Relaxed structures from a DFT study of interstitial H near the interface of nitrided SiO2 on 4H-SiC(11-20)

They can include metastable forms and reference structures, such as a clean host or a free molecule. Learned potentials proposed many of the starting structures, and made any amorphous part.

A periodic cell (C68H5N12O60Si107, charge -1), relaxed in HSE06:
252
Lattice="10.6618 0 0 0 10.0772 0 0.2082 1.0451 27.3764" pbc="T T T"
C 2.688 2.171 0.626
Si 2.584 0.229 0.657
Si 7.959 0.398 0.719
Si 0.923 2.913 0.675
Si 9.927 5.413 0.681
Si 6.165 7.828 0.722
C 6.245 9.701 0.735
Si 6.239 2.865 0.811
Si 4.559 5.3 0.798
Si 0.919 7.881 0.796
N 7.824 2.152 0.93
N 6.18 4.615 0.93
N 0.847 4.67 0.887
N 9.996 7.158 0.924
N 0.964 9.642 0.906
N 4.601 7.045 0.957
C 8.906 4.687 2.134
Si 0.034 0.265 2.204
Si 5.335 0.282 2.225
C 10.669 2.153 2.167
Si 3.552 2.774 2.235
Si 8.879 2.792 2.189
C 3.553 4.667 2.25
Si 1.79 5.301 2.226
Si 7.137 5.305 2.213
C 7.179 7.191 2.176
Si 3.618 7.774 2.233
Si 8.955 7.817 2.19
C 3.579 9.684 2.171
C 8.925 9.721 2.166
C 5.316 2.166 2.279
C 1.847 7.18 2.254
Si 2.687 0.24 3.737
Si 8.037 0.268 3.74
Si 0.889 2.775 3.743
Si 9.794 5.303 3.731
Si 6.275 7.818 3.744
C 2.663 2.14 3.759
C 8.034 2.171 3.769
Si 6.243 2.788 3.781
C 0.907 4.667 3.771
C 6.259 4.682 3.78
Si 4.47 5.3 3.777
C 4.495 7.199 3.793
C 9.805 7.205 3.766
Si 0.93 7.816 3.773
C 0.905 9.71 3.772
C 6.257 9.71 3.75
Si 5.368 0.259 5.286
Si 10.693 0.261 5.302
C 5.354 2.155 5.309
C 10.684 2.155 5.298
Si 3.573 2.772 5.292
Si 8.912 2.782 5.3
C 3.58 4.662 5.308
C 8.915 4.672 5.285
Si 1.803 5.295 5.297
Si 7.141 5.305 5.301
C 1.819 7.192 5.306
C 7.153 7.198 5.291
Si 3.597 7.818 5.307
Si 8.926 7.821 5.294
C 3.588 9.707 5.288
C 8.918 9.71 5.289
Si 2.699 0.26 6.828
Si 8.031 0.263 6.825
C 2.692 2.153 6.838
C 8.024 2.157 6.841
Si 0.917 2.777 6.829
Si 6.247 2.781 6.833
C 0.92 4.666 6.836
C 6.253 4.67 6.838
Si 4.476 5.297 6.834
Si 9.81 5.3 6.821
C 4.485 7.193 6.843
C 9.817 7.194 6.83
Si 0.93 7.817 6.831
Si 6.26 7.819 6.821
C 0.924 9.706 6.843
C 6.255 9.707 6.825
C 5.359 2.156 8.365
C 10.693 2.152 8.369
Si 3.584 2.778 8.373
Si 8.917 2.777 8.373
C 3.588 4.667 8.37
C 8.921 4.666 8.363
Si 1.813 5.297 8.364
Si 7.147 5.301 8.363
C 1.824 7.191 8.361
C 7.156 7.194 8.352
Si 3.598 7.818 8.371
Si 8.93 7.816 8.359
C 3.592 9.707 8.369
C 8.926 9.706 8.365
Si 5.368 10.339 8.355
Si 10.701 10.336 8.38
C 2.694 2.152 9.919
C 8.026 2.153 9.914
Si 0.916 2.771 9.906
Si 6.25 2.781 9.892
C 0.923 4.66 9.899
C 6.259 4.67 9.899
Si 4.485 5.299 9.897
Si 9.81 5.292 9.899
C 4.499 7.196 9.906
C 9.828 7.188 9.888
Si 0.943 7.812 9.892
Si 6.274 7.819 9.884
C 0.933 9.702 9.927
C 6.264 9.706 9.882
Si 2.708 10.334 9.913
Si 8.041 10.336 9.901
C 10.69 2.145 11.44
C 5.367 2.164 11.42
C 3.607 4.673 11.432
C 8.912 4.657 11.443
Si 1.822 5.284 11.424
Si 7.14 5.303 11.432
C 1.842 7.191 11.409
C 7.17 7.199 11.409
Si 3.622 7.815 11.447
Si 8.956 7.816 11.421
C 8.93 9.708 11.439
Si 5.388 10.34 11.411
Si 3.579 2.781 11.458
Si 8.906 2.762 11.461
C 3.601 9.713 11.454
Si 10.707 10.325 11.477
C 9.885 7.186 12.945
C 6.287 9.707 12.943
C 8.008 2.141 13.035
C 2.655 2.16 13.036
Si 0.879 2.735 13.004
Si 6.24 2.786 12.971
C 0.922 4.64 12.966
C 6.258 4.676 13.006
Si 4.473 5.305 12.989
Si 9.837 5.299 12.95
C 4.549 7.187 13.007
Si 0.991 7.805 12.963
Si 6.314 7.812 12.965
Si 8.065 10.313 13.007
Si 2.699 10.353 13.001
C 0.944 9.693 13.072
N 5.213 2.156 14.239
N 2.013 7.12 14.22
N 10.563 2.017 14.311
N 3.483 4.64 14.297
N 7.323 7.151 14.256
N 9.01 9.591 14.337
Si 1.877 5.387 14.394
Si 8.934 7.829 14.422
Si 5.342 10.473 14.362
Si 8.985 2.782 14.526
Si 3.636 2.89 14.464
C 8.996 4.684 14.535
Si 7.239 5.395 14.451
Si 3.585 7.837 14.471
C 3.645 9.703 14.473
Si 10.597 10.343 14.562
H 3.14 10.056 15.38
O 6.352 10.138 15.562
O 0.917 5.173 15.706
O 9.641 7.121 15.726
H 8.409 2.29 15.794
O 6.457 4.94 15.784
Si 9.981 5.515 15.908
O 4.173 7.333 15.893
O 3.156 2.537 15.991
O 0.459 9.92 16.068
O 4.168 4.683 17.117
Si 6.409 10.021 17.146
Si 5.747 5.056 17.215
Si 3.362 3.318 17.419
O 9.568 5.073 17.401
Si 4.646 7.606 17.415
O 5.142 9.131 17.583
O 7.772 9.31 17.56
O 6.445 1.42 17.742
O 5.852 6.575 17.729
Si 0.559 9.967 17.711
O 0.435 1.434 18.131
O 1.937 3.556 18.099
O 6.431 4.005 18.217
O 1.972 9.412 18.256
O 4.266 2.5 18.486
O 3.452 7.342 18.455
O 10.085 9.137 18.515
Si 5.873 2.568 18.698
Si 0.975 2.646 19.035
Si 9.921 5.026 18.983
Si 8.538 9.257 18.979
O 0.492 6.028 19.303
Si 2.787 8.515 19.35
O 10.344 3.53 19.413
O 7.921 7.995 19.762
O 8.675 5.495 19.897
O 8.276 10.568 19.888
O 3.979 9.334 20.044
O 6.37 2.338 20.191
O 1.814 2.148 20.309
O 1.832 7.895 20.492
Si 0.705 6.779 20.734
Si 8.486 6.867 20.765
Si 7.245 1.192 20.936
O 9.955 7.436 21.175
O 6.168 10.17 21.428
Si 4.589 9.752 21.499
O 3.751 1.019 21.832
Si 2.355 1.794 21.785
O 1.03 5.69 21.883
O 8.157 1.921 22.05
O 7.578 6.618 22.044
O 1.167 0.94 22.49
O 4.35 8.57 22.51
O 2.646 3.122 22.666
O 9.789 4.027 22.717
O 7.112 4.181 22.798
Si 8.386 3.223 23.004
Si 0.224 5.151 23.185
Si 6.878 5.739 23.242
O 5.336 6.089 23.414
Si 4.614 7.609 23.849
H 3.295 6.913 23.879
O 10.193 6.356 23.974
O 6.236 8.18 24.11
Si 0.957 10.838 24.087
Si 2.295 3.379 24.221
O 1.282 4.612 24.266
O 10.067 10.64 24.422
O 8.496 2.668 24.526
O 7.738 5.81 24.642
O 1.877 9.64 24.596
O 1.5 2.104 24.815
O 7.444 10.378 24.898
O 8.761 8.176 25.009
Si 8.764 1.196 25.127
Si 9.069 6.606 25.09
Si 7.259 8.783 25.132
O 3.572 3.656 25.155
O 4.157 8.529 25.272
Si 2.88 9.281 25.812
O 9.537 6.135 26.583
O 9.011 1.239 26.728
Si 4.015 3.99 26.657
O 6.904 8.397 26.671
O 3.331 10.637 26.665
H 0.393 3.636 26.819
O 1.917 8.454 26.849
O 5.563 3.474 26.878
O 4.089 5.617 26.877
H 5.914 11.081 27.216

A periodic cell (C136H9N24O120Si214, charge +1), relaxed in HSE06:
503
Lattice="10.6618 10.0772 0 -10.6618 10.0772 0 0.2082 1.0451 27.3764" pbc="T T T"
Si 2.634 10.239 0.617
Si -8.012 10.267 0.611
C -7.936 12.215 0.578
C 2.726 12.202 0.582
Si 0.949 2.887 0.652
Si -0.712 5.388 0.691
Si -4.464 7.816 0.724
Si 6.18 7.826 0.735
C -4.36 9.69 0.716
C 6.291 9.695 0.723
Si -2.648 10.479 0.737
Si 7.997 10.49 0.74
Si 0.958 12.929 0.66
Si -0.711 15.356 0.697
Si 4.587 5.284 0.798
Si 0.938 7.84 0.784
Si -4.4 12.928 0.802
Si 6.259 12.932 0.8
Si 4.59 15.359 0.796
N -0.679 17.25 0.822
Si 1.022 17.957 0.792
N -4.454 4.604 0.916
N 0.873 4.643 0.869
N -6.039 7.034 0.924
N 4.626 7.035 0.927
N -0.648 7.135 0.915
N -9.648 9.615 0.869
N 1.006 9.602 0.87
N -2.814 12.229 0.93
N 7.846 12.229 0.923
N -4.449 14.683 0.915
N 0.879 14.708 0.872
C 0.038 2.129 2.144
C -1.73 4.668 2.133
C -7.045 9.657 2.137
C 3.616 9.656 2.144
C 0.039 12.199 2.149
C -1.729 14.74 2.138
Si 0.077 0.248 2.193
Si -1.754 2.781 2.188
C 3.58 4.641 2.234
Si -3.499 5.284 2.212
Si 1.815 5.272 2.217
C -3.457 7.17 2.161
C 1.875 7.152 2.232
C 7.199 7.172 2.167
Si -7.007 7.751 2.221
Si -1.68 7.796 2.192
Si 3.642 7.751 2.226
C -1.701 9.699 2.166
C 8.958 9.71 2.166
Si -5.283 10.339 2.214
Si 0.075 10.306 2.188
Si 5.367 10.344 2.221
Si -7.081 12.823 2.216
Si -1.755 12.834 2.197
Si 3.58 12.816 2.218
C 3.581 14.716 2.235
Si 1.825 15.333 2.229
Si -3.508 15.357 2.217
C 1.861 17.218 2.231
C -5.319 12.222 2.26
C 5.344 12.224 2.261
Si -1.73 17.915 2.252
Si 0.916 2.754 3.734
Si -0.842 5.283 3.734
Si -4.363 7.797 3.74
C -9.724 9.686 3.748
C -4.377 9.689 3.737
C 6.284 9.692 3.74
Si -7.94 10.298 3.722
Si -2.594 10.32 3.744
Si 2.716 10.292 3.724
C -7.972 12.194 3.735
C 2.691 12.192 3.738
Si 0.917 12.819 3.738
Si -0.836 15.347 3.742
C -0.822 17.253 3.731
C 0.932 4.644 3.757
C -4.379 4.661 3.768
Si 4.491 5.273 3.774
C -6.149 7.173 3.774
C -0.832 7.183 3.757
C 4.516 7.173 3.777
Si 0.956 7.791 3.764
Si 6.287 7.802 3.754
C 0.936 9.684 3.752
Si 8.059 10.337 3.753
C -2.602 12.225 3.763
C 8.06 12.232 3.758
Si -4.394 12.84 3.775
Si 6.267 12.847 3.775
C -4.377 14.736 3.769
C 0.934 14.716 3.76
Si 4.495 15.349 3.776
Si 0.962 17.877 3.771
Si 0.059 0.243 5.294
C 0.047 2.133 5.279
Si -1.725 2.764 5.298
C 3.603 4.639 5.295
C -1.724 4.651 5.277
Si -3.498 5.283 5.299
Si 1.825 5.272 5.293
C -3.488 7.177 5.279
C 1.842 7.169 5.293
C 7.178 7.176 5.278
Si -7.04 7.797 5.3
Si -1.713 7.798 5.292
Si 3.617 7.796 5.302
C -7.049 9.685 5.268
C -1.719 9.687 5.282
C 3.612 9.685 5.271
C 8.945 9.687 5.277
Si -5.269 10.315 5.28
Si 0.057 10.313 5.293
Si 5.389 10.318 5.284
C -5.284 12.21 5.294
C 0.047 12.208 5.283
C 5.378 12.211 5.295
Si -7.064 12.827 5.283
Si -1.725 12.834 5.3
Si 3.598 12.825 5.285
C -1.724 14.727 5.276
C 3.603 14.716 5.296
Si 1.829 15.347 5.298
Si -3.5 15.358 5.3
C 1.842 17.245 5.29
Si -1.715 17.878 5.29
Si 0.939 2.757 6.822
C -4.388 4.649 6.828
C 0.94 4.644 6.825
Si -0.832 5.28 6.82
Si 4.496 5.276 6.83
C -6.157 7.172 6.829
C -0.825 7.173 6.822
C 4.506 7.172 6.83
Si -4.381 7.798 6.816
Si 0.95 7.795 6.826
Si 6.28 7.799 6.819
C -9.715 9.685 6.827
C -4.386 9.686 6.814
C 0.946 9.684 6.83
C 6.277 9.686 6.814
Si -7.94 10.317 6.819
Si -2.609 10.318 6.823
Si 2.72 10.315 6.821
Si 8.053 10.32 6.824
C -7.948 12.209 6.822
C -2.617 12.213 6.831
C 2.714 12.208 6.824
C 8.046 12.213 6.828
Si -4.394 12.837 6.829
Si 0.939 12.831 6.824
Si 6.269 12.838 6.829
C -4.388 14.726 6.828
C 0.941 14.72 6.825
Si -0.83 15.355 6.821
Si 4.497 15.353 6.832
C -0.823 17.25 6.811
Si 0.952 17.874 6.826
C -3.489 7.174 8.343
C 7.174 7.174 8.342
C 1.842 17.248 8.348
C 0.05 2.131 8.355
Si -1.725 2.757 8.368
C -1.723 4.645 8.354
C 3.606 4.647 8.359
Si -3.497 5.281 8.361
Si 1.83 5.277 8.36
C 1.842 7.171 8.35
Si -7.046 7.798 8.365
Si -1.714 7.796 8.355
Si 3.616 7.798 8.366
C -7.052 9.688 8.356
C -1.718 9.686 8.356
C 3.61 9.687 8.357
C 8.945 9.685 8.354
Si -5.275 10.32 8.35
Si 0.057 10.315 8.373
Si 5.386 10.32 8.351
C -5.284 12.213 8.353
C 0.05 12.208 8.357
C 5.379 12.213 8.353
Si -7.059 12.835 8.366
Si -1.726 12.833 8.369
Si 3.604 12.835 8.367
C -1.723 14.723 8.353
C 3.606 14.724 8.36
Si -3.497 15.358 8.361
Si 1.831 15.353 8.361
Si -1.714 17.874 8.352
Si 0.058 20.394 8.372
Si 0.932 2.752 9.899
C 0.939 4.641 9.889
C -4.388 4.65 9.891
Si -0.837 5.274 9.895
Si 4.5 5.28 9.892
C -6.149 7.177 9.897
C -0.819 7.169 9.881
C 4.514 7.177 9.897
Si -4.373 7.8 9.879
Si 0.958 7.793 9.886
Si 6.288 7.8 9.879
C -9.713 9.683 9.916
C -4.382 9.688 9.874
C 0.948 9.683 9.918
C 6.28 9.688 9.874
Si -7.938 10.315 9.905
Si -2.606 10.318 9.896
Si 2.723 10.315 9.905
Si 8.056 10.318 9.895
C -7.951 12.211 9.907
C -2.62 12.212 9.903
C 2.711 12.21 9.908
C 8.042 12.211 9.902
Si -4.396 12.839 9.886
Si 0.933 12.829 9.9
Si 6.266 12.839 9.887
C -4.388 14.728 9.891
C 0.939 14.718 9.889
Si -0.836 15.35 9.895
Si 4.5 15.357 9.893
C -0.819 17.246 9.876
Si 0.958 17.871 9.885
C 0.041 2.127 11.429
C -1.738 4.639 11.435
C 3.62 4.655 11.423
Si -3.509 5.285 11.429
Si 1.835 5.266 11.419
C -3.48 7.181 11.402
C 1.855 7.173 11.402
C 7.182 7.181 11.401
Si -7.028 7.798 11.441
Si -1.694 7.798 11.415
Si 3.634 7.797 11.441
C -7.048 9.695 11.445
C -1.719 9.69 11.431
C 3.614 9.695 11.445
C 8.943 9.69 11.43
Si -5.262 10.323 11.406
Si 5.4 10.323 11.407
C -5.281 12.224 11.412
C 0.041 12.204 11.43
C 5.381 12.224 11.412
Si -7.069 12.841 11.449
C -1.738 14.716 11.434
C 3.62 14.732 11.424
Si 1.835 15.343 11.42
Si -3.509 15.362 11.429
C 1.854 17.25 11.4
Si -1.694 17.876 11.413
Si -1.742 2.745 11.454
Si 0.057 10.307 11.47
Si -1.742 12.822 11.454
Si 3.593 12.841 11.45
Si 0.057 20.385 11.469
Si -0.816 5.283 12.944
C -0.767 7.169 12.938
C -4.364 9.692 12.941
C 6.298 9.692 12.941
Si -0.816 15.36 12.943
C -0.767 17.246 12.936
Si 0.89 2.719 12.996
C 0.931 4.623 12.959
Si 4.482 5.289 12.983
C -6.103 7.171 13.002
C 4.559 7.171 13.002
Si -4.338 7.796 12.959
Si 1 7.788 12.956
Si 6.324 7.796 12.959
Si -7.954 10.337 12.991
Si -2.587 10.298 12.999
Si 2.708 10.337 12.992
Si 8.074 10.298 12.998
C -7.996 12.221 13.025
C -2.642 12.203 13.026
C 2.666 12.221 13.026
C 8.019 12.203 13.026
Si -4.411 12.847 12.966
Si 0.89 12.796 12.996
Si 6.251 12.847 12.966
C -4.395 14.737 13.002
C 0.931 14.7 12.959
C 6.267 14.737 13.003
Si 4.482 15.366 12.984
Si 1 17.865 12.955
C 0.954 9.677 13.067
C 0.953 19.754 13.065
N -3.33 7.137 14.25
N 2.02 7.104 14.214
N -5.441 12.218 14.235
N 5.221 12.218 14.235
N -3.33 17.214 14.249
N 2.02 17.181 14.213
N -0.089 2.002 14.302
N 3.49 4.624 14.29
N -1.646 9.577 14.33
N 9.015 9.576 14.328
N -0.089 12.079 14.304
N 3.49 14.702 14.291
Si -3.416 5.382 14.448
Si 1.883 5.372 14.388
Si -1.721 7.815 14.413
Si -5.314 10.457 14.357
Si 5.348 10.457 14.357
Si 1.883 15.449 14.388
Si -3.416 15.459 14.447
Si -1.72 17.893 14.411
Si -1.668 2.767 14.518
C -1.661 4.669 14.529
Si -7.072 7.822 14.463
Si 3.591 7.822 14.463
C -7.01 9.687 14.463
C 3.652 9.687 14.464
Si -1.667 12.844 14.518
Si -7.018 12.952 14.453
Si 3.644 12.952 14.455
C -1.661 14.747 14.528
Si -0.062 10.33 14.554
Si -0.063 20.408 14.552
H -7.519 10.043 15.368
H 3.144 10.042 15.369
O -4.322 10.121 15.575
O 6.34 10.123 15.576
O 0.919 5.161 15.703
O -1.015 7.113 15.721
O 0.919 15.238 15.703
O -1.014 17.19 15.719
O -4.197 4.944 15.791
H 8.418 12.35 15.786
H -2.244 12.351 15.786
O -4.198 15.022 15.79
Si -0.678 5.507 15.896
O -6.495 7.326 15.895
O 4.169 7.327 15.895
Si -0.678 15.584 15.894
O -7.511 12.605 15.981
O 3.153 12.604 15.984
O 0.44 9.911 16.075
O 0.437 19.989 16.073
O 4.157 4.683 17.104
O 4.158 14.76 17.106
Si -4.283 10.017 17.156
Si 6.379 10.019 17.157
Si -4.926 15.133 17.208
Si 5.736 15.133 17.209
O -1.11 5.075 17.393
Si -6.037 7.597 17.416
Si 4.625 7.598 17.417
Si -7.323 13.403 17.397
Si 3.34 13.402 17.4
O -1.112 15.152 17.391
O -5.544 9.122 17.608
O 5.119 9.122 17.609
O -2.913 9.331 17.596
O 7.749 9.335 17.598
O -4.834 6.57 17.749
O 5.828 6.569 17.75
Si 0.529 9.977 17.709
Si 0.527 20.055 17.707
O -4.258 11.489 17.766
O 6.404 11.49 17.769
O 0.409 1.446 18.125
O 1.907 3.578 18.071
O 0.408 11.523 18.125
O 1.908 13.653 18.074
O -4.255 14.081 18.224
O 6.408 14.082 18.226
O -8.723 9.42 18.264
O 1.94 9.423 18.272
O 3.419 7.335 18.455
O -6.439 12.591 18.492
O 4.224 12.592 18.497
O 3.419 17.411 18.456
O -0.599 9.165 18.554
O -0.599 19.243 18.555
Si -4.833 12.652 18.696
Si 5.831 12.653 18.7
Si 0.947 2.672 19.004
Si -0.787 5.031 18.972
Si -2.147 9.29 19.008
Si 8.516 9.294 19.009
Si 0.946 12.747 19.006
Si -0.789 15.106 18.969
O 0.438 6.039 19.32
Si -7.926 8.5 19.335
Si 2.738 8.499 19.339
O 0.434 16.116 19.318
O -0.345 3.543 19.417
O -0.346 13.62 19.417
O -2.766 8.032 19.803
O -2.766 18.112 19.805
O -2.042 5.5 19.889
O -2.408 10.595 19.941
O 8.258 10.597 19.946
O -2.046 15.577 19.886
O -6.731 9.306 20.06
O 3.938 9.297 20.067
O -4.356 12.424 20.206
O 6.31 12.425 20.209
O -8.862 12.263 20.285
O 1.794 12.261 20.289
O 1.788 7.897 20.504
O 1.783 17.977 20.5
Si 0.66 6.779 20.744
Si 0.659 16.857 20.741
Si -2.226 6.864 20.762
Si -2.228 16.94 20.758
Si -3.466 11.297 20.95
Si 7.201 11.301 20.955
O -0.76 7.391 21.235
O -0.763 17.463 21.238
O -4.534 10.171 21.444
Si -6.112 9.786 21.464
Si 4.557 9.789 21.467
O 6.135 10.173 21.45
Si -8.319 11.926 21.748
O -6.94 11.112 21.832
O 3.729 11.118 21.826
Si 2.343 11.92 21.751
O 1.033 5.708 21.906
O 1.035 15.786 21.905
O -3.194 6.618 22.023
O -3.197 16.695 22.022
O -2.619 12.053 22.111
O 8.046 12.054 22.119
O -6.351 8.598 22.535
O 4.323 8.608 22.547
O -9.498 11.075 22.479
O 1.174 11.06 22.483
O -7.997 13.245 22.636
O 2.658 13.242 22.637
O -0.982 4.121 22.672
O -0.991 14.204 22.659
Si -2.341 3.283 23.042
Si -2.344 13.355 23.036
O -3.665 14.3 22.953
O 7.001 14.303 22.957
Si 0.183 5.161 23.173
Si 0.183 15.23 23.163
Si -3.816 5.806 23.29
Si -3.829 15.878 23.278
O 5.302 6.315 23.549
O -5.35 6.322 23.555
Si -5.715 7.897 23.833
Si 4.941 7.89 23.843
O -0.469 6.37 23.994
O -0.47 16.443 23.993
O -4.266 8.544 24.066
O 6.409 8.505 24.084
Si -9.638 10.864 24.07
Si 1.023 10.85 24.076
Si 2.326 3.401 24.197
O 1.213 4.549 24.247
Si 2.319 13.469 24.199
O 1.202 14.617 24.246
O -8.757 9.604 24.529
O 1.907 9.596 24.537
O -0.523 10.727 24.454
O 10.143 10.722 24.467
O -2.085 12.859 24.563
O 8.573 12.857 24.572
O -2.964 5.997 24.664
O -2.973 16.078 24.658
O -9.008 12.148 24.825
O 1.651 12.14 24.827
O -3.099 10.523 25.038
O 7.566 10.511 25.013
Si -1.56 6.665 25.125
O -6.654 8.24 25.127
O 4.012 8.238 25.137
O -1.776 8.262 25.072
O -7.058 13.828 25.106
O 3.594 13.829 25.108
Si -1.567 16.724 25.109
O -1.757 18.333 25.133
Si -3.23 8.935 25.21
Si 7.432 8.93 25.219
Si -1.769 11.414 25.2
Si 8.889 11.412 25.196
Si -7.802 9.194 25.757
Si 2.848 9.178 25.777
O -1.126 6.128 26.592
O -3.767 8.405 26.633
O -7.273 10.498 26.627
O 3.392 10.49 26.632
Si -6.615 14.077 26.632
Si 4.042 14.071 26.634
O -1.131 16.213 26.595
O 6.935 8.416 26.661
H 0.42 3.616 26.793
O 1.892 8.375 26.807
O -1.499 11.417 26.788
O 9.147 11.367 26.792
O -5.066 13.556 26.849
O 5.591 13.552 26.85
H 0.416 13.696 26.799
O 1.886 18.468 26.791
O 4.118 5.624 26.864
O 4.107 15.695 26.87
H -4.688 11.082 27.201
H 5.959 11.085 27.21
H -0.913 18.592 27.319
